Relaxed structures: P4/nmm TaMoN(001) on Pn-3m SiC2N4(100)

5 cells of TaMoN(001) on 1 of SiC2N4(100), with [2-10] along [010]; the film is strained by −3.3% and −3.3% in the plane and +2.5% along its normal. The learned potential PET-MAD placed the film on the substrate, for up to three pairs of terminations. DFT then relaxed up to 6 Å on each side of the interface, with the rest of the substrate held and the rest of the film rigid, and the same atoms of each slab alone.

The interface (12 C, 20 Mo, 44 N, 6 Si and 20 Ta atoms), relaxed in r2SCAN+rVV10:
102
Lattice="6.6394 0 0 0 6.6394 0 0 0 48" pbc="T T F"
N 6.245 0.364 6.725
C 5.954 1.145 7.546
N 5.714 2.079 8.426
Si 4.479 2.368 9.392
N 3.153 1.408 9.632
C 2.099 1.256 10.218
N 4.383 3.797 10.258
C 5.116 4.765 10.402
N 5.746 5.757 10.583
N 1.054 1.085 10.77
Si 0.052 0.044 11.654
N 5.674 0.966 12.585
N 0.966 5.674 12.585
C 4.98 1.66 13.278
C 1.66 4.98 13.278
N 4.286 2.354 13.972
N 2.354 4.286 13.972
Si 3.32 3.32 14.938
N 2.354 2.354 15.904
N 4.286 4.286 15.904
C 1.66 1.66 16.598
C 4.98 4.98 16.598
N 0.966 0.966 17.292
N 5.674 5.674 17.292
Si 0 0 18.258
N 5.674 0.966 19.224
N 0.966 5.674 19.224
C 4.98 1.66 19.918
C 1.66 4.98 19.918
N 4.286 2.354 20.612
N 2.354 4.286 20.612
Si 3.211 3.21 21.567
N 2.114 2.12 22.211
C 1.442 1.273 22.738
N 4.083 4.097 22.716
N 0.729 0.405 23.194
C 4.706 4.814 23.453
N 5.281 5.523 24.264
Si 0.122 6.388 24.663
C 1.802 3.925 24.92
N 2.372 2.873 25.016
N 1.257 5.051 25.089
N 4.59 1.724 26.988
N 1.957 0.395 27.054
N 0.566 3.048 27.101
N 3.296 4.412 27.125
N 5.888 5.668 27.14
Ta 6.594 1.005 27.155
Ta 2.574 2.419 27.2
Ta 5.256 3.695 27.411
Ta 1.277 5.045 27.351
Ta 3.915 6.393 27.391
Mo 4.595 1.729 29.246
Mo 1.928 0.421 29.267
Mo 0.617 3.044 29.287
Mo 3.261 4.377 29.295
Mo 5.927 5.734 29.3
Mo 6.585 1.078 30.828
Mo 2.607 2.392 30.824
Mo 5.259 3.721 30.817
Mo 1.276 5.055 30.823
Mo 3.93 6.386 30.816
Ta 1.94 0.407 32.698
Ta 4.595 1.734 32.698
Ta 0.612 3.062 32.698
Ta 3.267 4.39 32.698
Ta 5.923 5.718 32.698
N 6.587 1.071 33.058
N 2.603 2.399 33.058
N 5.259 3.727 33.058
N 1.275 5.054 33.058
N 3.931 6.382 33.058
N 1.939 0.407 34.998
N 4.595 1.735 34.998
N 0.611 3.063 34.998
N 3.267 4.391 34.998
N 5.922 5.718 34.998
Ta 6.586 1.07 35.355
Ta 2.602 2.398 35.355
Ta 5.258 3.726 35.355
Ta 1.275 5.054 35.355
Ta 3.93 6.382 35.355
Mo 1.935 0.404 37.204
Mo 4.591 1.732 37.204
Mo 0.607 3.059 37.204
Mo 3.263 4.387 37.204
Mo 5.919 5.715 37.204
Mo 6.582 1.068 38.766
Mo 2.598 2.396 38.766
Mo 5.254 3.724 38.766
Mo 1.271 5.052 38.766
Mo 3.926 6.38 38.766
Ta 1.939 0.405 40.661
Ta 4.594 1.733 40.661
Ta 0.611 3.061 40.661
Ta 3.266 4.389 40.661
Ta 5.922 5.717 40.661
N 6.586 1.068 41.026
N 2.603 2.396 41.026
N 5.258 3.724 41.026
N 1.275 5.051 41.026
N 3.93 6.379 41.026

The slab of Pn-3m SiC2N4(100) alone (12 C, 24 N and 6 Si atoms), relaxed in r2SCAN+rVV10:
42
Lattice="6.6394 0 0 0 6.6394 0 0 0 33.6" pbc="T T F"
N 6.245 0.364 7.247
C 5.954 1.145 8.068
N 5.714 2.079 8.948
Si 4.479 2.368 9.914
N 3.153 1.408 10.153
C 2.099 1.256 10.74
N 4.383 3.797 10.78
C 5.116 4.765 10.924
N 5.746 5.757 11.105
N 1.054 1.085 11.291
Si 0.052 0.044 12.176
N 5.674 0.966 13.106
N 0.966 5.674 13.106
C 4.98 1.66 13.8
C 1.66 4.98 13.8
N 4.286 2.354 14.494
N 2.354 4.286 14.494
Si 3.32 3.32 15.46
N 2.354 2.354 16.426
N 4.286 4.286 16.426
C 1.66 1.66 17.12
C 4.98 4.98 17.12
N 0.966 0.966 17.814
N 5.674 5.674 17.814
Si 0 0 18.78
N 5.674 0.966 19.746
N 0.966 5.674 19.746
C 4.98 1.66 20.44
C 1.66 4.98 20.44
N 4.286 2.354 21.134
N 2.354 4.286 21.134
Si 3.283 3.282 22.101
N 2.229 2.296 22.965
N 4.232 4.222 23.121
C 1.939 1.239 23.457
C 5.16 4.681 23.718
N 1.609 0.162 23.878
N 6.069 5.212 24.317
Si 1.028 5.479 24.657
N 2.039 4.519 25.432
C 1.907 3.3 25.866
N 1.872 2.184 26.209

The strained slab of P4/nmm TaMoN(001) alone (20 Mo, 20 N and 20 Ta atoms), relaxed in r2SCAN+rVV10:
60
Lattice="6.6394 0 0 0 6.6394 0 0 0 28" pbc="T T F"
N 2.622 1.219 6.97
N 5.278 2.547 6.969
N 1.294 3.875 6.97
N 3.95 5.203 6.97
N 6.605 6.531 6.97
Ta 4.614 0.555 7.367
Ta 0.63 1.883 7.367
Ta 3.286 3.211 7.367
Ta 5.941 4.539 7.367
Ta 1.958 5.867 7.367
Mo 2.622 1.219 9.223
Mo 5.277 2.547 9.223
Mo 1.294 3.875 9.223
Mo 3.95 5.203 9.223
Mo 6.605 6.531 9.223
Mo 4.614 0.555 10.801
Mo 0.63 1.883 10.801
Mo 3.286 3.211 10.801
Mo 5.941 4.539 10.801
Mo 1.958 5.867 10.801
Ta 2.622 1.219 12.671
Ta 5.277 2.547 12.671
Ta 1.294 3.875 12.671
Ta 3.949 5.203 12.671
Ta 6.605 6.531 12.671
N 4.613 0.555 13.03
N 0.63 1.883 13.03
N 3.285 3.211 13.03
N 5.941 4.539 13.03
N 1.957 5.867 13.03
N 2.621 1.22 14.97
N 5.277 2.547 14.97
N 1.293 3.875 14.97
N 3.949 5.203 14.97
N 6.604 6.531 14.97
Ta 4.612 0.555 15.327
Ta 0.629 1.883 15.327
Ta 3.284 3.211 15.327
Ta 5.94 4.539 15.327
Ta 1.957 5.866 15.327
Mo 2.617 1.216 17.176
Mo 5.273 2.544 17.176
Mo 1.289 3.872 17.176
Mo 3.945 5.2 17.176
Mo 6.601 6.528 17.176
Mo 4.608 0.553 18.738
Mo 0.625 1.881 18.738
Mo 3.28 3.209 18.738
Mo 5.936 4.537 18.738
Mo 1.953 5.864 18.738
Ta 2.621 1.218 20.633
Ta 5.276 2.546 20.633
Ta 1.293 3.874 20.633
Ta 3.948 5.202 20.633
Ta 6.604 6.53 20.633
N 4.612 0.553 20.998
N 0.629 1.881 20.998
N 3.284 3.208 20.998
N 5.94 4.536 20.998
N 1.957 5.864 20.998
